Relaxed surfaces of VFe (Fd-3m)

Miller indices refer to the conventional cell with roughly a = 10.8 Å. A slab's termination, or an adsorbate's site, needn't be the most stable one. Unless it was free, the lattice is the bulk crystal's, which may come from another functional.

A (111) slab (48 Fe and 48 V atoms, net moment 1 μB), relaxed in r2SCAN:
96
Lattice="7.5917 0 0 0 13.1492 0 0 0 26.9572" pbc="T T F"
Fe 1.898 1.093 7.158
V 1.898 3.662 7.795
V 0.318 6.396 7.828
V 3.478 6.396 7.828
V 5.694 10.23 7.819
V 4.121 12.958 7.787
V 7.266 12.958 7.787
Fe 0.566 1.866 8.967
Fe 3.229 1.866 8.967
Fe 5.694 6.216 8.959
Fe 4.431 8.401 8.955
Fe 6.956 8.401 8.955
Fe 1.898 12.702 8.961
V 5.694 1.606 9.315
V 4.254 4.131 9.318
V 7.133 4.131 9.318
V 1.898 8.214 9.313
V 0.447 10.685 9.31
V 3.349 10.685 9.31
Fe 1.898 5.506 9.453
Fe 5.694 12.031 9.467
Fe 1.898 3.295 10.352
Fe 3.797 6.581 10.377
Fe 7.59 6.581 10.377
Fe 5.694 9.854 10.378
Fe 0.001 13.146 10.353
Fe 3.794 13.146 10.353
Fe 1.898 1.098 11.189
Fe 5.694 7.669 11.22
V 4.232 2.446 11.547
V 7.155 2.446 11.547
V 1.898 11.546 11.537
V 5.694 4.976 11.569
V 0.439 9.017 11.559
V 3.357 9.017 11.559
Fe 5.694 0.435 11.685
Fe 0.57 4.717 11.689
Fe 3.226 4.717 11.689
Fe 1.898 7.012 11.691
Fe 4.369 11.286 11.687
Fe 7.019 11.286 11.687
V 0.454 0.262 13.082
V 3.342 0.262 13.082
V 1.898 2.764 13.087
V 4.252 6.838 13.095
V 7.136 6.838 13.095
V 5.694 9.334 13.089
Fe 1.898 5.481 13.481
Fe 5.694 12.051 13.476
V 5.694 1.619 13.87
V 4.25 4.121 13.875
V 7.138 4.121 13.875
V 1.898 8.198 13.868
V 0.456 10.694 13.862
V 3.34 10.694 13.862
Fe 1.898 3.948 15.272
Fe 0.573 6.246 15.27
Fe 3.223 6.246 15.27
Fe 5.694 10.52 15.266
Fe 4.366 12.816 15.268
Fe 7.021 12.816 15.268
V 0.436 1.937 15.411
V 3.359 1.937 15.411
V 5.694 5.986 15.42
V 4.235 8.515 15.398
V 7.153 8.515 15.398
V 1.898 12.557 15.388
Fe 1.898 9.863 15.738
Fe 5.694 3.285 15.768
Fe 5.694 1.088 16.605
Fe 3.797 4.386 16.605
Fe 7.59 4.386 16.605
Fe 1.898 7.679 16.579
Fe 0.001 10.951 16.58
Fe 3.795 10.951 16.58
Fe 1.898 5.501 17.49
Fe 5.694 12.026 17.504
V 0.458 0.252 17.639
V 3.338 0.252 17.639
V 1.898 2.777 17.642
V 4.243 6.847 17.647
V 7.145 6.847 17.647
V 5.694 9.318 17.644
Fe 4.362 2.517 17.99
Fe 7.025 2.517 17.99
Fe 5.694 4.83 17.996
Fe 0.635 9.132 18.002
Fe 3.16 9.132 18.002
Fe 1.898 11.316 17.998
V 1.898 7.302 19.138
V 4.114 11.136 19.129
V 7.274 11.136 19.129
V 5.694 0.721 19.162
V 0.326 4.574 19.171
V 3.47 4.574 19.171
Fe 5.694 3.29 19.799

A (111) slab (24 Fe and 24 V atoms, net moment 0.7 μB), relaxed in r2SCAN with the first 20 atoms held:
48
Lattice="7.5917 0 0 -3.7958 6.5746 0 0 0 26.5549" pbc="T T F"
Fe 5.694 1.096 11.233
V 0.456 2.455 11.527
V 3.34 2.455 11.527
V 1.898 4.952 11.527
Fe 1.898 0.439 11.697
Fe -0.569 4.711 11.697
Fe 4.364 4.711 11.697
V 4.252 0.263 13.076
V 7.135 0.263 13.076
V 5.694 2.76 13.076
Fe -1.898 5.479 13.479
V 1.898 1.623 13.881
V 0.456 4.12 13.881
V 3.34 4.12 13.881
Fe -1.898 3.944 15.26
Fe -3.227 6.246 15.26
Fe -0.569 6.246 15.26
V -0.456 1.928 15.43
V 4.252 1.928 15.43
V 1.898 6.006 15.43
Fe 5.694 1.096 7.164
V -1.898 3.674 7.791
V -3.461 6.381 7.791
V -0.335 6.381 7.791
Fe -0.572 1.862 8.968
Fe 4.367 1.862 8.968
Fe 1.898 6.139 8.968
V 1.898 1.608 9.301
V 0.443 4.127 9.301
V 3.353 4.127 9.301
Fe -1.898 5.479 9.49
Fe 3.803 0.004 10.367
Fe 7.584 0.004 10.367
Fe 5.694 3.279 10.367
Fe 1.898 3.287 15.756
Fe 1.898 1.091 16.594
Fe -0.004 4.385 16.594
Fe 3.8 4.385 16.594
Fe -1.898 5.479 17.532
V 4.257 0.266 17.665
V 7.131 0.266 17.665
V 5.694 2.755 17.665
Fe 0.632 2.557 18.008
Fe 3.163 2.557 18.008
Fe 1.898 4.749 18.008
V 1.898 0.739 19.149
V -0.309 4.562 19.149
V 4.105 4.562 19.149

A (110) slab (36 Fe and 36 V atoms, net moment 13.6 μB), relaxed in r2SCAN with the first 24 atoms held:
72
Lattice="7.5917 0 0 0 10.7363 0 0 0 24.6181" pbc="T T F"
Fe 1.898 4.966 11.076
Fe 5.694 5.77 11.076
V 4.252 1.342 11.188
V 7.135 1.342 11.188
V 0.456 9.394 11.188
V 3.34 9.394 11.188
Fe 1.898 2.684 11.644
Fe 5.694 8.052 11.644
V 4.252 4.026 12.101
V 7.135 4.026 12.101
V 0.456 6.71 12.101
V 3.34 6.71 12.101
Fe 1.898 0.402 12.213
Fe 5.694 10.334 12.213
Fe 0 0 13.542
Fe 3.796 0 13.542
V 5.694 1.987 13.542
Fe 0.569 2.282 13.542
Fe 3.227 2.282 13.542
V 1.898 4.671 13.542
V 5.694 6.065 13.542
Fe 4.364 8.454 13.542
Fe 7.023 8.454 13.542
V 1.898 8.749 13.542
Fe 1.898 0.33 7.4
Fe 5.694 10.406 7.4
V 4.178 3.947 7.566
V 7.21 3.947 7.566
V 0.382 6.789 7.566
V 3.414 6.789 7.566
Fe 1.898 2.654 7.724
Fe 5.694 8.082 7.724
V 4.255 1.341 8.363
V 7.133 1.341 8.363
Fe 1.898 4.957 8.354
Fe 5.694 5.78 8.354
V 0.459 9.395 8.363
V 3.337 9.395 8.363
Fe 0.608 3.088 9.727
Fe 3.188 3.088 9.727
Fe 0 5.368 9.746
Fe 3.796 5.368 9.746
Fe 4.404 7.648 9.727
Fe 6.984 7.648 9.727
V 1.898 0.706 9.753
V 5.694 3.393 9.789
V 1.898 7.343 9.789
V 5.694 10.03 9.753
Fe 1.898 0.448 14.847
Fe 5.694 10.288 14.847
V 4.238 4.06 15.011
V 7.149 4.06 15.011
V 0.442 6.676 15.011
V 3.354 6.676 15.011
Fe 1.898 2.718 15.482
Fe 5.694 8.018 15.482
V 4.212 1.34 15.815
V 7.175 1.34 15.815
V 0.417 9.397 15.815
V 3.379 9.397 15.815
Fe 1.898 4.984 16.137
Fe 5.694 5.753 16.137
V 1.898 0.5 17.167
V 5.694 3.243 17.228
V 1.898 7.493 17.228
V 5.694 10.236 17.167
Fe 0.536 2.961 17.365
Fe 3.259 2.961 17.365
Fe 4.332 7.775 17.365
Fe 7.055 7.775 17.365
Fe 0 5.368 17.516
Fe 3.796 5.368 17.516

A (100) slab (48 Fe and 48 V atoms, net moment 11.6 μB), relaxed in r2SCAN:
96
Lattice="7.5917 0 0 0 15.1834 0 0 0 25.2963" pbc="T T F"
Fe 2.393 1.898 7.458
Fe 5.199 1.898 7.458
Fe 0 0.686 7.658
Fe 0 3.11 7.658
Fe 0 8.21 7.698
Fe 0 10.769 7.698
V 0 5.643 8.125
V 0 13.336 8.125
V 2.355 4.153 8.629
V 5.237 4.153 8.629
V 2.355 14.827 8.629
V 5.237 14.827 8.629
V 2.334 7.148 8.704
V 5.258 7.148 8.704
V 2.334 11.831 8.704
V 5.258 11.831 8.704
Fe 1.369 9.49 9.399
V 3.796 9.49 9.388
Fe 6.223 9.49 9.399
V 3.796 1.898 9.5
Fe 1.312 1.898 9.575
Fe 6.28 1.898 9.575
Fe 0 3.806 9.935
Fe 0 7.626 9.919
Fe 0 11.353 9.919
Fe 0 15.174 9.935
Fe 1.354 5.715 10.36
Fe 6.238 5.715 10.36
Fe 1.354 13.264 10.36
Fe 6.238 13.264 10.36
V 3.796 5.72 10.707
V 3.796 13.259 10.707
V 2.351 0.426 11.34
V 5.241 0.426 11.34
V 2.351 3.369 11.34
V 5.241 3.369 11.34
V 2.344 8.064 11.318
V 5.247 8.064 11.318
V 2.344 10.915 11.318
V 5.247 10.915 11.318
V 0 1.898 11.917
V 0 9.49 11.94
Fe 0 4.387 12.223
Fe 0 7.051 12.223
Fe 0 11.928 12.223
Fe 0 14.592 12.223
Fe 1.898 5.721 12.648
Fe 5.694 5.721 12.648
Fe 1.898 13.258 12.648
Fe 5.694 13.258 12.648
Fe 3.796 4.387 13.073
Fe 3.796 7.051 13.073
Fe 3.796 11.928 13.073
Fe 3.796 14.592 13.073
V 3.796 1.898 13.379
V 3.796 9.49 13.356
V 1.445 0.426 13.956
V 6.147 0.426 13.956
V 1.445 3.369 13.956
V 6.147 3.369 13.956
V 1.452 8.064 13.978
V 6.14 8.064 13.978
V 1.452 10.915 13.978
V 6.14 10.915 13.978
V 0 5.72 14.589
V 0 13.259 14.589
Fe 2.442 5.715 14.937
Fe 5.15 5.715 14.937
Fe 2.442 13.264 14.937
Fe 5.15 13.264 14.937
Fe 3.796 3.806 15.361
Fe 3.796 7.626 15.378
Fe 3.796 11.353 15.378
Fe 3.796 15.174 15.361
Fe 2.484 1.898 15.722
Fe 5.107 1.898 15.722
V 0 1.898 15.797
V 0 9.49 15.908
Fe 2.427 9.49 15.897
Fe 5.165 9.49 15.897
V 1.462 7.148 16.592
V 6.129 7.148 16.592
V 1.462 11.831 16.592
V 6.129 11.831 16.592
V 1.441 4.153 16.667
V 6.15 4.153 16.667
V 1.441 14.827 16.667
V 6.15 14.827 16.667
V 3.796 5.643 17.171
V 3.796 13.336 17.171
Fe 3.796 0.686 17.638
Fe 3.796 3.11 17.638
Fe 3.796 8.21 17.598
Fe 3.796 10.769 17.598
Fe 1.403 1.898 17.838
Fe 6.189 1.898 17.838

A (311) slab (48 Fe and 48 V atoms, net moment 31.9 μB), relaxed in r2SCAN with the first 36 atoms held:
96
Lattice="7.5917 0 0 -3.7958 12.5894 0 0 0 26.788" pbc="T T F"
V -0.456 4.165 10.937
V 4.252 4.165 10.937
Fe -1.898 8.241 10.93
Fe 1.898 7.898 11.658
V -1.898 10.597 11.716
V 0.456 12.177 11.747
V 3.34 12.177 11.747
Fe 0.569 2.118 11.9
Fe 3.227 2.118 11.9
V 5.694 1.992 12.167
Fe 1.898 4.006 12.346
V 5.694 6.02 12.525
Fe 0.569 5.894 12.791
Fe 3.227 5.894 12.791
V -0.456 8.424 12.945
V 4.252 8.424 12.945
Fe 1.898 0.113 13.034
V 1.898 10.003 12.976
V -0.456 3.846 13.754
V 4.252 3.846 13.754
Fe 1.898 12.36 13.761
Fe 0 1.144 13.964
Fe 3.796 1.144 13.964
Fe 1.898 7.439 13.964
Fe 1.898 2.518 14.168
V -0.456 11.032 14.174
V 4.252 11.032 14.174
Fe 5.694 2.176 14.895
V 1.898 4.875 14.953
V -0.456 6.454 14.984
V 4.252 6.454 14.984
Fe 0.569 8.985 15.137
Fe 3.227 8.985 15.137
V -1.898 8.859 15.404
Fe 1.898 10.873 15.583
V 1.898 0.297 15.762
Fe -1.898 11.152 7.238
Fe 0.17 12.439 7.285
Fe 3.626 12.439 7.285
Fe 5.694 5.712 7.429
V 0.313 2.599 7.508
V 3.482 2.599 7.508
V 0.449 9.942 7.815
V 3.347 9.942 7.815
Fe 5.694 1.259 7.871
Fe 1.898 0.904 8.22
V 0.304 5.22 8.523
V 3.492 5.22 8.523
Fe -0.626 7.72 8.535
Fe 4.422 7.72 8.535
V 5.694 3.473 9.005
V 1.898 7.589 8.965
Fe -1.898 9.675 9.044
V 1.898 11.75 9.321
Fe -3.21 11.618 9.492
Fe -0.586 11.618 9.492
V -0.372 1.458 9.741
V 4.168 1.458 9.741
V 1.898 3.068 9.729
Fe 5.694 5.919 9.798
Fe 1.898 5.518 10.524
V 0.457 9.532 10.513
V 3.338 9.532 10.513
Fe 1.898 0.56 10.699
Fe 0.004 6.892 10.702
Fe 3.792 6.892 10.702
Fe 4.361 0.191 16.022
Fe 7.027 0.191 16.022
V 0.408 2.699 16.095
V 3.388 2.699 16.095
V 5.694 4.293 16.242
Fe 1.898 6.982 16.264
V -0.453 10.732 16.925
V 4.249 10.732 16.925
Fe -1.898 6.617 17.062
Fe 5.694 1.732 17.238
Fe -0.01 8.013 17.216
Fe 3.806 8.013 17.216
Fe 1.898 9.409 17.429
V 0.392 5.306 17.461
V 3.404 5.306 17.461
V 1.898 3.204 17.961
V 1.898 11.785 18.093
V 0.372 0.845 18.173
V 3.423 0.845 18.173
Fe -1.898 9.017 18.262
Fe -0.632 3.272 18.423
Fe 4.428 3.272 18.423
V 1.898 7.248 18.845
V -1.898 11.567 18.865
Fe 5.694 5.157 19.021
Fe -0.637 7.147 19.31
Fe 4.432 7.147 19.31
V 0.316 9.648 19.275
V 3.479 9.648 19.275
Fe 5.694 1.193 19.523
